Relaxed structures: Fm-3m Pt(110) on Fm-3m Ir(110)

1 cell of Pt(110) on 1 of Ir(110), with [1-10] along [1-10]; the film is strained by −2.6% and −2.6% in the plane and +4.9% along its normal. The learned potential PET-MAD placed the film on the substrate, for up to three pairs of terminations. DFT then relaxed up to 6 Å on each side of the interface, with the rest of the substrate held and the rest of the film rigid, and the same atoms of each slab alone.

The interface (Ir9Pt9), relaxed in r2SCAN+rVV10:
18
Lattice="2.71 0 0 0 3.8326 0 0 0 38.4" pbc="T T F"
Ir 0.005 3.831 7.381
Ir 1.359 1.916 8.58
Ir 0.002 3.832 9.979
Ir 1.355 1.916 11.358
Ir 0 0 12.679
Ir 1.355 1.916 14.054
Ir 0 0 15.41
Ir 1.355 1.916 16.743
Ir 0 0 18.095
Pt 1.355 1.916 19.493
Pt 0 3.832 20.93
Pt 1.355 1.915 22.389
Pt 0 3.831 23.816
Pt 1.354 1.914 25.27
Pt 0 3.831 26.716
Pt 1.357 1.916 28.188
Pt 0.004 3.832 29.702
Pt 1.363 1.915 31.002

The slab of Fm-3m Ir(110) alone (Ir9), relaxed in r2SCAN+rVV10:
9
Lattice="2.71 0 0 0 3.8326 0 0 0 24" pbc="T T F"
Ir 0.005 3.831 6.697
Ir 1.359 1.916 7.896
Ir 0.002 3.832 9.294
Ir 1.355 1.916 10.674
Ir 0 0 11.994
Ir 1.355 1.916 13.353
Ir 0 0 14.705
Ir 1.355 1.916 16.096
Ir 0 0 17.299

The strained slab of Fm-3m Pt(110) alone (Pt9), relaxed in r2SCAN+rVV10:
9
Lattice="2.71 0 0 0 3.8326 0 0 0 25.6" pbc="T T F"
Pt 1.361 1.908 7.12
Pt 0.003 3.824 8.412
Pt 1.354 1.908 9.929
Pt 2.709 3.824 11.36
Pt 1.354 1.908 12.803
Pt 0 3.825 14.249
Pt 1.357 1.909 15.722
Pt 0.004 3.825 17.235
Pt 1.363 1.909 18.535
